Relaxed point defects in Mg2AsN3 (Cmc21)

Each is one defect in a periodic cell, named by the atoms that it adds and removes. Nearby atoms may have rearranged, and its site needn't be the most stable one. Unless it was free, the lattice is the bulk crystal's, which may come from another functional.

One interstitial Li atom (As12LiMg24N36, atomic moments summing to 0.7 μB), loosely relaxed in r2SCAN:
73
Lattice="-9.9299 0 0 -4.9649 8.6171 0 0 0 -10.073" pbc="T T T"
Li -11.678 3.053 -8.876
N -4.946 6.489 -8.251
N -4.961 0.757 -8.247
N -1.51 1.172 -8.069
N -3.43 3.929 -8.092
N -8.468 1.092 -8.005
N -6.45 3.952 -8.013
N -11.419 6.847 -8.029
N -8.441 6.807 -8.01
N -10.043 3.691 -7.857
Mg -6.624 1.921 -7.616
As -4.932 4.759 -7.603
Mg -13.238 7.694 -7.595
As -9.927 7.654 -7.581
Mg -6.607 7.709 -7.64
As -9.924 1.944 -7.48
Mg -3.385 1.896 -7.497
Mg -8.305 4.79 -7.509
Mg -11.619 4.929 -7.38
N -4.913 4.949 -5.748
N -9.921 7.845 -5.727
N -9.934 2.028 -5.63
N -6.425 7.518 -5.56
N -6.442 1.771 -5.539
N -13.376 7.505 -5.52
N -3.47 1.784 -5.447
N -8.427 4.652 -5.417
N -11.439 4.68 -5.341
Mg -8.252 0.9 -5.061
Mg -6.59 3.78 -5.109
Mg -8.263 6.688 -5.099
As -4.944 6.686 -5.093
As -4.972 0.946 -5.047
Mg -1.655 0.887 -5.021
As -9.931 3.791 -5.041
Mg -3.312 3.788 -4.962
Mg -11.561 6.7 -4.987
N -4.983 0.763 -3.202
N -9.915 3.575 -3.214
N -4.955 6.491 -3.239
N -8.403 1.022 -3.011
N -1.488 1.019 -2.975
N -6.424 3.915 -3.048
N -8.429 6.854 -3.033
N -3.471 3.931 -2.88
N -11.399 6.815 -2.93
Mg -8.256 4.806 -2.705
As -9.903 1.849 -2.575
Mg -3.3 1.891 -2.556
Mg -11.526 4.776 -2.573
As -4.984 4.778 -2.561
Mg -6.622 1.925 -2.528
Mg -6.603 7.641 -2.537
Mg -13.229 7.654 -2.524
As -9.909 7.658 -2.534
N -9.89 2.045 -0.77
N -8.35 4.74 -0.656
N -5.022 5 -0.718
N -9.898 7.856 -0.684
N -3.442 1.798 -0.463
N -11.387 4.601 -0.484
N -6.434 1.799 -0.44
N -13.387 7.513 -0.449
N -6.441 7.528 -0.447
Mg -3.384 3.865 -0.267
Mg -1.607 0.895 -0.124
As -9.782 3.839 -0.1
Mg -8.281 0.932 -0.023
As -4.938 0.963 -0.022
Mg -6.634 3.825 -0.034
Mg -11.555 6.628 -0.041
Mg -8.26 6.673 -0.034
As -4.955 6.697 -0.021

One interstitial Li atom (As24LiMg48N72, charge +1), loosely relaxed in r2SCAN:
145
Lattice="-9.9299 5.7448 -5.0365 9.9299 5.7448 -5.0365 0 -11.4895 -5.0365" pbc="T T T"
N -0.066 3.641 -13.289
N 3.447 -1.794 -13.08
N -1.531 1.155 -13.113
N -3.479 -1.787 -13.044
N 1.474 1.079 -13.048
Mg -1.662 -0.909 -12.622
Mg 1.635 -0.943 -12.606
As 0.001 1.909 -12.588
N 4.848 -0.718 -10.787
N 0.009 7.835 -10.751
N 0.001 -3.624 -10.744
N -4.963 -0.764 -10.749
N -0.02 2.099 -10.746
N -6.459 -3.948 -10.536
N -3.483 -3.945 -10.519
N 3.501 -3.936 -10.532
N 6.492 -3.933 -10.517
N -1.492 -1.057 -10.536
N 1.477 -1.065 -10.524
N -3.48 1.792 -10.47
N 3.457 1.825 -10.511
N -1.497 4.673 -10.489
N 1.472 4.661 -10.524
Mg 6.48 -1.858 -10.382
Mg 8.294 -4.912 -10.213
Mg -8.274 -4.817 -10.098
As -4.972 -4.779 -10.092
Mg -1.651 -4.799 -10.088
Mg 1.66 -4.799 -10.096
As 4.984 -4.772 -10.081
Mg -6.601 -1.938 -10.09
Mg -3.312 -1.929 -10.084
As -0.009 -1.9 -10.084
Mg 3.28 -1.936 -10.076
As -4.977 0.949 -10.057
Mg 1.646 0.942 -10.066
As 4.938 0.981 -10.085
As -0.008 3.83 -10.066
Mg 3.303 3.826 -10.069
Mg 1.649 6.674 -10.076
As 0.003 9.554 -10.09
Mg -1.656 0.934 -10.031
Mg -3.309 3.804 -10.029
Mg -1.646 6.693 -10.048
Li 8.001 -2.815 -8.963
N -4.985 -4.961 -8.242
N 4.945 -4.985 -8.233
N -0.005 -2.101 -8.233
N -4.975 0.761 -8.215
N 4.974 0.75 -8.24
N -0.004 3.633 -8.22
N -4.955 6.501 -8.238
N 4.953 6.506 -8.228
N -0.013 9.387 -8.239
N 6.496 -1.83 -8.085
N 3.48 -7.547 -8.012
N -1.492 -4.666 -8.002
N 1.486 -4.66 -8.015
N -6.469 -1.788 -8.009
N -3.485 -1.791 -7.999
N 3.498 -1.803 -8.006
N -8.448 1.068 -8.012
N -1.491 1.075 -7.967
N 1.487 1.076 -7.991
N 8.436 1.106 -8.016
N -6.447 3.947 -8.003
N -3.473 3.944 -7.973
N 3.47 3.95 -7.987
N 6.439 3.947 -8.014
N -1.49 6.822 -7.978
N 1.483 6.826 -7.994
N -3.503 -7.528 -7.912
As -5.028 -6.675 -7.594
Mg -1.637 -6.677 -7.596
Mg 1.664 -6.674 -7.6
As 4.959 -6.71 -7.566
Mg -6.627 -3.794 -7.559
Mg -3.32 -3.808 -7.577
As -0.003 -3.829 -7.572
Mg 3.301 -3.812 -7.566
As -4.977 -0.963 -7.557
As 5.001 -0.982 -7.597
Mg -8.297 -0.937 -7.566
Mg 1.659 -0.941 -7.563
Mg -6.625 1.931 -7.565
Mg 3.318 1.928 -7.562
Mg 6.609 1.944 -7.567
As -4.961 4.782 -7.556
Mg 1.645 4.809 -7.554
As 4.96 4.786 -7.562
Mg -3.314 7.686 -7.561
As -0.004 7.665 -7.555
Mg 3.31 7.685 -7.577
Mg 6.51 -3.861 -7.462
Mg -1.654 -0.942 -7.545
Mg 8.264 -0.841 -7.488
Mg -3.32 1.934 -7.536
As 0.001 1.909 -7.545
Mg -1.655 4.806 -7.539
N 0.004 -9.383 -5.714
N -0.005 -3.645 -5.721
N -4.971 -0.767 -5.708
N 5.006 -0.787 -5.741
N 0.005 2.108 -5.697
N -4.969 4.982 -5.704
N 4.979 4.995 -5.711
N -1.5 -6.874 -5.485
N 1.512 -6.804 -5.508
N -3.489 -3.966 -5.5
N 3.482 -3.951 -5.486
N -1.487 -1.087 -5.467
N 1.495 -1.089 -5.487
N -6.459 1.785 -5.488
N 3.491 1.778 -5.484
N 6.463 1.783 -5.489
N 8.434 4.604 -5.517
N -8.455 4.664 -5.499
N 1.491 4.668 -5.475
N -3.479 1.8 -5.446
N -1.494 4.664 -5.45
As 0.044 -7.644 -5.092
Mg -1.659 -4.818 -5.056
Mg 1.654 -4.789 -5.052
Mg -3.321 -1.944 -5.056
Mg 3.331 -1.933 -5.056
Mg 1.658 0.928 -5.054
As 4.98 0.941 -5.054
Mg -6.63 3.803 -5.078
Mg 3.324 3.803 -5.059
Mg 6.604 3.791 -5.05
As 0.006 -1.923 -5.047
Mg -1.647 0.93 -5.039
As -4.972 0.956 -5.04
Mg -3.325 3.815 -5.012
As 0.005 3.833 -5.037
N 0.017 -2.114 -3.198
N 0.005 3.63 -3.187
N 1.492 1.074 -2.972
N -1.485 1.059 -2.942
Mg -1.65 -0.977 -2.565
Mg -3.321 1.911 -2.557
As 0.005 -3.83 -2.53
Mg 1.655 -0.94 -2.542
As 0.008 1.905 -2.536
Mg 3.321 1.928 -2.546

One interstitial F atom (As12FMg24N36, charge +1, atomic moments summing to 1.4 μB), loosely relaxed in r2SCAN:
73
Lattice="-9.9299 0 0 -4.9649 8.6171 0 0 0 -10.073" pbc="T T T"
Mg -8.334 6.667 -10.059
Mg -8.355 0.924 -10.028
F -0.844 0.112 -9.2
N -4.99 6.488 -8.252
N -4.957 0.787 -8.239
N -9.912 3.663 -8.231
N -6.448 3.939 -8.022
N -3.47 3.971 -8.004
N -11.384 6.84 -8.031
N -8.382 6.894 -7.985
N -8.451 1.091 -7.945
Mg -6.61 1.94 -7.578
Mg -11.566 4.827 -7.572
As -4.974 4.776 -7.575
Mg -8.239 4.852 -7.591
Mg -13.231 7.666 -7.592
As -9.911 7.688 -7.568
As -9.843 2.017 -7.456
Mg -3.417 2.003 -7.496
Mg -6.551 7.761 -7.516
N -1.538 1.259 -7.404
N -4.966 4.98 -5.729
N -9.926 7.876 -5.723
N -9.846 2.182 -5.631
N -6.443 1.811 -5.503
N -11.392 4.693 -5.489
N -8.408 4.706 -5.513
N -13.383 7.53 -5.524
N -3.489 1.828 -5.399
N -6.424 7.562 -5.352
Mg -8.239 0.924 -5.067
Mg -1.629 0.999 -5.067
Mg -3.294 3.852 -5.056
Mg -8.289 6.701 -5.1
As -4.917 6.687 -5.053
As -4.981 0.968 -5.029
Mg -6.613 3.815 -5.042
As -9.89 3.912 -5.024
Mg -11.566 6.697 -5.043
N -5.001 0.761 -3.19
N -9.898 3.693 -3.188
N -4.896 6.485 -3.21
N -8.431 1.077 -3.003
N -6.438 3.953 -2.956
N -3.45 3.966 -2.984
N -11.422 6.83 -2.957
N -8.46 6.829 -3.007
N -1.475 1.106 -2.872
Mg -6.596 7.647 -2.883
As -9.868 1.97 -2.562
Mg -3.367 1.965 -2.639
Mg -6.627 1.932 -2.507
Mg -11.571 4.821 -2.518
Mg -8.245 4.844 -2.504
As -4.937 4.773 -2.538
Mg -13.229 7.692 -2.519
As -9.934 7.661 -2.531
N -9.882 2.153 -0.727
N -4.93 4.926 -0.682
N -6.479 7.257 -0.733
N -9.917 7.851 -0.681
Mg -1.665 0.906 -0.633
N -3.484 1.779 -0.5
N -6.484 1.761 -0.426
N -11.404 4.668 -0.437
N -8.426 4.681 -0.428
N -13.413 7.528 -0.442
As -4.97 0.956 -0.019
As -9.913 3.84 -0.019
Mg -6.614 3.785 -0.022
Mg -3.276 3.771 -0.007
As -4.916 6.62 -0.022
Mg -11.567 6.687 -0.028

One interstitial F atom (As12FMg24N36, atomic moments summing to 0.7 μB), loosely relaxed in r2SCAN:
73
Lattice="-9.9299 0 0 -4.9649 8.6171 0 0 0 -10.073" pbc="T T T"
Mg -3.263 3.677 -10.024
F -2.051 2.244 -9.087
N -4.861 0.781 -8.289
N -9.872 3.613 -8.214
N -4.956 6.52 -8.243
N -8.403 1.052 -8.001
N -6.457 3.981 -8.024
N -11.403 6.841 -8.019
N -8.438 6.806 -8.026
N -3.5 3.973 -7.923
Mg -6.556 1.945 -7.671
Mg -11.555 4.798 -7.625
Mg -8.261 4.815 -7.555
As -4.984 4.808 -7.553
Mg -6.611 7.577 -7.565
Mg -13.232 7.662 -7.562
As -9.907 7.674 -7.603
As -9.791 1.945 -7.452
Mg -3.236 1.951 -7.502
N -1.362 0.952 -7.401
N -9.909 7.862 -5.755
N -4.994 5.007 -5.705
N -6.429 1.813 -5.579
N -9.779 2.148 -5.626
N -11.371 4.653 -5.538
N -8.399 4.712 -5.466
N -13.389 7.527 -5.484
N -3.469 1.814 -5.371
N -6.441 7.546 -5.447
As -4.986 0.956 -5.075
Mg -1.599 0.965 -5.082
Mg -3.306 3.871 -5.125
Mg -11.557 6.662 -5.08
Mg -8.191 0.92 -5.035
Mg -6.603 3.801 -5.035
As -9.881 3.878 -5.025
Mg -8.276 6.713 -5.045
As -4.948 6.706 -5.023
N -5.058 0.734 -3.25
N -9.905 3.668 -3.187
N -4.961 6.519 -3.181
N -3.449 4.014 -3.05
N -8.398 1.077 -2.981
N -11.415 6.787 -3
N -8.44 6.844 -2.969
N -1.458 1.099 -2.929
N -6.426 3.946 -2.943
Mg -3.374 1.964 -2.817
As -9.87 1.937 -2.554
Mg -6.604 7.672 -2.575
Mg -6.603 1.944 -2.464
Mg -11.573 4.798 -2.498
Mg -8.252 4.828 -2.527
As -4.929 4.787 -2.522
Mg -13.22 7.674 -2.538
As -9.95 7.652 -2.549
N -3.667 1.796 -0.808
N -9.874 2.114 -0.717
N -4.928 4.977 -0.668
N -9.973 7.831 -0.703
Mg -1.763 1.031 -0.479
N -8.434 4.677 -0.452
N -13.404 7.535 -0.462
N -6.522 1.785 -0.375
N -11.404 4.659 -0.415
N -6.45 7.581 -0.442
As -4.995 0.956 -0.091
Mg -8.316 0.914 -0.003
As -9.907 3.816 -0.012
Mg -6.608 3.824 -0.027
Mg -11.594 6.668 -0.017
Mg -8.288 6.695 -0.036
As -4.961 6.709 -0.021

One interstitial F atom (As24FMg48N72, charge -1), loosely relaxed in r2SCAN:
145
Lattice="-9.9299 5.7448 -5.0365 9.9299 5.7448 -5.0365 0 -11.4895 -5.0365" pbc="T T T"
N 0.112 3.617 -13.264
N -3.482 -1.819 -13.061
N 3.488 -1.805 -13.054
N 1.549 1.057 -13.061
N -1.374 0.891 -12.745
Mg -1.64 -1.057 -12.555
Mg 1.652 -0.947 -12.617
As 0.07 1.875 -12.569
N 0.005 -3.667 -10.771
N -4.954 -0.763 -10.774
N 4.983 -0.779 -10.759
N -0.014 7.864 -10.769
N 6.356 -4.026 -10.707
N 0.095 2.125 -10.729
N 3.488 1.789 -10.555
N -1.475 4.647 -10.567
N -6.445 -3.954 -10.538
N -3.478 -3.972 -10.548
N 3.424 -3.969 -10.522
N -1.51 -1.16 -10.473
N 1.479 -1.092 -10.539
N -3.472 1.804 -10.548
N 1.503 4.696 -10.532
Mg -1.614 0.914 -10.248
Mg -3.331 3.826 -10.155
Mg -8.277 -4.808 -10.098
As -4.965 -4.8 -10.1
Mg -1.653 -4.816 -10.107
Mg 1.629 -4.832 -10.083
As 4.927 -4.812 -10.143
Mg -3.339 -1.967 -10.087
Mg 6.658 -1.985 -10.074
Mg -6.61 -1.936 -10.103
As 0.006 -1.948 -10.085
Mg 3.314 -1.946 -10.094
Mg 1.684 0.917 -10.08
As -4.953 0.966 -10.117
As 4.966 0.953 -10.094
As 0.023 3.841 -10.102
Mg 3.313 3.804 -10.118
Mg -1.656 6.664 -10.13
Mg 1.651 6.699 -10.112
As -0.01 9.588 -10.094
Mg 8.24 -4.744 -9.995
F 7.91 -3.053 -9.112
N 5.007 -4.975 -8.274
N -4.961 0.763 -8.262
N 0.006 3.647 -8.251
N 4.941 6.497 -8.282
N -4.953 -4.989 -8.249
N 0.017 -2.125 -8.237
N 4.921 0.803 -8.241
N -4.98 6.518 -8.236
N 0.014 9.354 -8.247
N -1.482 1.077 -8.087
N -3.463 -7.533 -8.045
N 3.481 -7.526 -8.018
N -1.486 -4.658 -8.035
N 1.49 -4.678 -8.004
N -6.441 -1.793 -8.025
N -3.481 -1.809 -8.017
N 3.428 -1.776 -8.011
N -8.446 1.093 -8.026
N 1.49 1.077 -8.009
N 8.438 1.064 -8.006
N 3.472 3.946 -8.047
N -6.464 3.952 -8.023
N -3.483 3.959 -8.05
N 6.455 3.952 -8.021
N -1.486 6.815 -8.039
N 1.496 6.813 -8.036
N 6.366 -1.717 -7.94
As -4.951 -6.716 -7.577
Mg -1.637 -6.675 -7.584
Mg 1.648 -6.689 -7.569
As 4.978 -6.694 -7.589
Mg -6.593 -3.809 -7.592
Mg -3.31 -3.819 -7.573
As 0.003 -3.84 -7.569
Mg 3.334 -3.807 -7.599
Mg 6.715 -3.769 -7.616
As -4.959 -0.958 -7.589
Mg 8.286 -0.997 -7.639
Mg -8.253 -0.924 -7.576
Mg -1.651 -0.938 -7.641
Mg 1.625 -0.933 -7.568
Mg -6.613 1.938 -7.602
Mg -3.303 1.935 -7.634
As -0.009 1.913 -7.609
Mg 6.606 1.927 -7.584
Mg 3.295 1.957 -7.571
As -4.972 4.784 -7.594
Mg -1.652 4.802 -7.602
Mg 1.656 4.806 -7.597
As 4.955 4.777 -7.594
As 0.009 7.635 -7.588
Mg -3.319 7.662 -7.592
Mg 3.312 7.674 -7.571
As 4.891 -0.911 -7.548
N -0.014 2.103 -5.753
N 0.023 -9.387 -5.743
N 0.001 -3.634 -5.721
N -4.966 -0.767 -5.743
N 4.9 -0.737 -5.697
N 4.919 4.939 -5.744
N -4.97 4.97 -5.741
N -1.431 -6.754 -5.531
N 1.509 -6.829 -5.501
N -3.475 -3.952 -5.492
N 3.479 -3.953 -5.511
N -1.497 -1.081 -5.542
N 1.472 -1.073 -5.49
N -6.455 1.799 -5.527
N -3.48 1.789 -5.528
N 3.458 1.81 -5.492
N 6.44 1.789 -5.499
N -8.444 4.661 -5.503
N -1.493 4.661 -5.52
N 1.478 4.657 -5.518
N 8.436 4.705 -5.472
As 0.014 -7.659 -5.052
Mg -1.645 -4.796 -5.052
Mg 1.651 -4.817 -5.074
Mg -3.313 -1.933 -5.072
As -0.018 -1.907 -5.065
Mg 3.289 -1.942 -5.061
Mg -1.651 0.929 -5.093
Mg 1.637 0.941 -5.07
As -4.974 0.956 -5.087
Mg -6.616 3.805 -5.065
Mg -3.317 3.807 -5.085
As -0.008 3.822 -5.077
Mg 3.293 3.808 -5.053
Mg 6.606 3.816 -5.069
As 4.942 0.975 -5.046
N -0.027 -2.099 -3.212
N 0.005 3.635 -3.227
N -1.476 1.081 -3.027
N 1.491 1.078 -2.993
Mg 1.639 -0.935 -2.55
Mg -3.322 1.921 -2.627
As -0.011 -3.828 -2.546
Mg -1.663 -0.909 -2.516
As 0.001 1.911 -2.547
Mg 3.307 1.946 -2.54

One interstitial Zn atom (As12Mg24N36Zn, charge +2), loosely relaxed in r2SCAN:
73
Lattice="-9.9299 0 0 -4.9649 8.6171 0 0 0 -10.073" pbc="T T T"
Mg -8.236 0.886 -10.052
As -4.934 0.987 -10.053
Mg -6.63 3.825 -10.071
Mg -8.273 6.698 -10.03
Zn -2.396 2.953 -9.063
N -4.93 0.776 -8.207
N -9.915 3.675 -8.214
N -4.902 6.458 -8.235
N -1.567 1.276 -8.131
N -8.479 1.049 -7.976
N -6.422 3.939 -8.011
N -11.393 6.826 -8.027
N -8.418 6.843 -7.961
Mg -6.584 7.742 -7.68
Mg -6.617 1.921 -7.597
As -9.921 1.95 -7.554
N -3.402 3.851 -7.629
Mg -8.236 4.833 -7.554
As -9.919 7.658 -7.555
As -4.95 4.761 -7.524
Mg -13.211 7.655 -7.548
Mg -11.52 4.905 -7.376
Mg -3.413 1.774 -7.188
N -9.95 2.111 -5.711
N -5.004 5.01 -5.694
N -9.927 7.854 -5.698
N -6.418 7.614 -5.578
N -6.431 1.794 -5.522
N -8.433 4.675 -5.499
N -13.367 7.523 -5.475
N -11.392 4.704 -5.313
N -3.452 1.752 -5.172
Mg -8.261 0.934 -5.079
Mg -6.635 3.794 -5.079
Mg -3.332 3.848 -5.095
Mg -8.242 6.714 -5.091
As -4.967 6.747 -5.088
As -5.018 0.922 -4.965
As -9.89 3.832 -5.019
Mg -11.553 6.722 -4.952
Mg -1.58 0.915 -4.91
N -9.875 3.608 -3.18
N -5.008 6.551 -3.24
N -5.063 0.739 -3.138
N -8.409 1.051 -2.995
N -6.508 3.94 -3.019
N -8.434 6.859 -2.988
N -3.527 3.992 -2.931
N -11.403 6.797 -2.858
N -1.444 1.06 -2.819
Mg -3.333 1.879 -2.785
Mg -11.524 4.784 -2.714
As -5.078 4.847 -2.622
As -9.851 1.905 -2.506
Mg -6.639 1.944 -2.481
Mg -8.284 4.846 -2.545
Mg -6.62 7.648 -2.48
Mg -13.242 7.666 -2.53
As -9.919 7.656 -2.475
Mg -3.445 3.891 -0.88
N -5.084 5.019 -0.754
N -9.813 2.1 -0.662
N -9.881 7.878 -0.633
N -3.443 1.869 -0.488
N -8.454 4.716 -0.459
N -13.395 7.501 -0.458
N -6.431 1.808 -0.398
N -11.486 4.49 -0.393
N -6.448 7.52 -0.378
Mg -1.585 0.893 -0.284
As -9.872 3.811 -0.009
Mg -11.572 6.628 -0.037
As -4.949 6.684 -0.002

One interstitial Zn atom (As12Mg24N36Zn), loosely relaxed in r2SCAN:
73
Lattice="-9.9299 0 0 -4.9649 8.6171 0 0 0 -10.073" pbc="T T T"
Zn -2.055 3.158 -9.036
N -4.918 0.775 -8.236
N -1.524 1.334 -8.17
N -4.908 6.466 -8.245
N -11.411 6.853 -8.057
N -8.495 1.107 -8.009
N -6.451 3.964 -8.048
N -8.428 6.826 -8.012
Mg -6.623 1.931 -7.667
N -3.41 3.883 -7.73
Mg -6.593 7.758 -7.748
As -4.958 4.759 -7.558
Mg -13.223 7.702 -7.602
As -9.922 7.655 -7.591
As -9.92 1.984 -7.418
Mg -8.262 4.835 -7.449
Mg -3.386 1.839 -7.321
N -10.014 3.78 -7.276
Mg -11.634 5.007 -7.216
N -4.993 4.974 -5.718
N -9.932 7.838 -5.729
N -6.425 1.774 -5.586
N -9.938 1.897 -5.58
N -6.418 7.56 -5.643
N -13.36 7.475 -5.533
N -3.451 1.74 -5.284
N -8.379 4.708 -5.32
As -9.93 3.782 -5.238
N -11.471 4.74 -5.162
Mg -8.228 0.873 -5.072
Mg -6.618 3.76 -5.084
Mg -8.242 6.724 -5.102
As -4.963 6.717 -5.12
As -5.003 0.921 -5.021
Mg -3.344 3.814 -5.037
Mg -1.62 0.842 -4.919
Mg -11.554 6.734 -4.908
N -9.889 3.521 -3.315
N -4.991 6.516 -3.26
N -5.054 0.745 -3.185
N -8.365 0.973 -3.037
N -6.451 3.884 -3.042
N -8.419 6.901 -3.036
N -1.457 0.983 -2.877
N -3.514 3.939 -2.909
Mg -11.471 4.728 -2.799
Mg -8.306 4.798 -2.821
N -11.392 6.793 -2.842
Mg -3.314 1.836 -2.73
As -9.842 1.861 -2.626
As -5.048 4.803 -2.623
Mg -6.646 1.913 -2.482
Mg -13.232 7.638 -2.505
Mg -6.606 7.619 -2.47
As -9.905 7.659 -2.498
N -9.781 2.037 -0.839
Mg -3.392 3.859 -0.835
N -5.043 5.011 -0.759
N -8.381 4.745 -0.75
N -9.873 7.869 -0.657
N -3.431 1.831 -0.529
N -11.423 4.476 -0.46
N -6.422 1.803 -0.398
N -13.374 7.493 -0.439
N -6.431 7.531 -0.369
Mg -1.546 0.938 -0.305
Mg -6.656 3.851 -0.071
Mg -11.541 6.561 -0.074
Mg -8.265 0.912 -0.014
As -4.91 0.981 -0.013
As -9.686 3.745 -0.041
Mg -8.262 6.639 -0.033
As -4.936 6.679 -0.009

One interstitial Zn atom (As12Mg24N36Zn, charge +1, atomic moments summing to 0.7 μB), loosely relaxed in r2SCAN:
73
Lattice="-9.9299 0 0 -4.9649 8.6171 0 0 0 -10.073" pbc="T T T"
Mg -8.251 0.899 -10.064
Zn -2.006 3.228 -8.954
N -4.936 0.766 -8.243
N -4.919 6.468 -8.247
N -1.545 1.264 -8.126
N -11.409 6.842 -8.051
N -8.492 1.099 -7.981
N -6.443 3.95 -8.03
N -8.432 6.819 -7.993
N -10.094 3.731 -7.852
N -3.398 3.9 -7.701
Mg -6.597 7.731 -7.699
Mg -6.617 1.923 -7.637
Mg -13.225 7.684 -7.597
As -9.926 7.656 -7.585
As -9.937 1.975 -7.475
Mg -8.301 4.804 -7.528
As -4.958 4.767 -7.55
Mg -3.406 1.834 -7.338
Mg -11.592 5.012 -7.208
N -4.993 4.98 -5.711
N -9.936 7.834 -5.727
N -6.431 1.774 -5.565
N -9.948 2.04 -5.634
N -6.412 7.568 -5.608
N -13.359 7.482 -5.525
N -8.428 4.662 -5.448
N -3.461 1.742 -5.295
N -11.418 4.706 -5.201
Mg -8.244 0.893 -5.102
Mg -6.621 3.768 -5.104
Mg -3.342 3.807 -5.051
Mg -8.245 6.707 -5.124
As -4.957 6.716 -5.104
As -5.006 0.916 -5.02
Mg -1.621 0.876 -4.966
As -9.904 3.794 -5.02
Mg -11.554 6.734 -4.906
N -5.05 0.73 -3.186
N -9.853 3.554 -3.203
N -4.978 6.522 -3.249
N -8.376 0.992 -3.052
N -6.455 3.908 -3.052
N -8.422 6.871 -3.041
N -1.453 1.013 -2.923
N -3.503 3.938 -2.906
N -11.395 6.785 -2.848
Mg -3.32 1.832 -2.738
Mg -11.496 4.745 -2.713
Mg -8.251 4.83 -2.694
As -9.848 1.829 -2.587
As -5.034 4.81 -2.616
Mg -6.636 1.92 -2.503
Mg -13.227 7.646 -2.506
As -9.905 7.648 -2.501
Mg -6.606 7.639 -2.495
N -9.802 2.023 -0.788
Mg -3.396 3.812 -0.802
N -5.026 5.003 -0.753
N -9.879 7.851 -0.66
N -8.347 4.76 -0.646
N -3.441 1.798 -0.543
N -11.4 4.486 -0.485
N -6.429 1.796 -0.416
N -13.374 7.496 -0.437
N -6.426 7.531 -0.4
Mg -1.584 0.921 -0.212
As -9.715 3.777 -0.109
Mg -11.547 6.584 -0.064
As -4.922 0.967 -0.022
Mg -6.612 3.829 -0.038
Mg -8.25 6.684 -0.002
As -4.938 6.68 -0.014

One interstitial Cu atom (As12CuMg24N36, charge +1), loosely relaxed in r2SCAN:
73
Lattice="-9.9299 0 0 -4.9649 8.6171 0 0 0 -10.073" pbc="T T T"
Mg -8.231 0.899 -10.071
Mg -8.259 6.679 -10.066
Cu -2.578 2.868 -9.036
N -4.932 0.752 -8.232
N -9.902 3.651 -8.241
N -4.908 6.455 -8.245
N -1.535 1.179 -8.09
N -8.453 1.05 -7.999
N -6.411 3.928 -8.013
N -11.39 6.797 -8.022
N -8.41 6.827 -7.993
As -9.922 1.926 -7.58
Mg -6.602 1.913 -7.607
N -3.406 3.856 -7.573
Mg -8.234 4.809 -7.594
Mg -13.212 7.65 -7.576
As -9.911 7.639 -7.579
Mg -6.577 7.709 -7.647
As -4.941 4.752 -7.518
Mg -11.517 4.832 -7.446
Mg -3.392 1.75 -7.224
N -9.926 2.104 -5.729
N -5.014 5.01 -5.683
N -9.909 7.844 -5.722
N -6.428 7.59 -5.553
N -6.42 1.782 -5.527
N -8.415 4.665 -5.527
N -13.378 7.523 -5.501
N -11.37 4.691 -5.352
N -3.442 1.743 -5.208
Mg -8.253 0.927 -5.087
Mg -6.625 3.788 -5.082
Mg -3.316 3.84 -5.14
Mg -8.243 6.689 -5.087
As -4.965 6.736 -5.081
As -4.998 0.913 -4.984
Mg -1.569 0.917 -4.955
As -9.872 3.822 -5.042
Mg -11.555 6.711 -5.024
N -5.033 0.737 -3.157
N -9.846 3.607 -3.203
N -4.985 6.544 -3.233
N -8.394 1.049 -3
N -6.477 3.936 -3.021
N -8.426 6.836 -2.988
N -1.426 1.059 -2.884
N -3.49 3.986 -2.935
N -11.402 6.823 -2.946
Mg -3.308 1.877 -2.771
Mg -11.488 4.808 -2.727
As -5.036 4.832 -2.614
As -9.849 1.902 -2.524
Mg -6.617 1.937 -2.498
Mg -8.258 4.826 -2.522
As -9.918 7.647 -2.506
Mg -13.226 7.666 -2.537
Mg -6.609 7.662 -2.5
Mg -3.347 3.898 -0.831
N -5.039 5.003 -0.753
N -9.822 2.097 -0.684
N -9.887 7.854 -0.662
N -3.426 1.815 -0.552
N -11.389 4.612 -0.537
N -13.382 7.503 -0.46
N -6.416 1.794 -0.42
N -8.414 4.678 -0.443
N -6.432 7.519 -0.414
Mg -1.576 0.904 -0.19
As -4.915 0.971 -0.014
As -9.891 3.818 -0.031
Mg -6.595 3.807 0
Mg -11.554 6.637 -0.038
As -4.941 6.678 -0.015
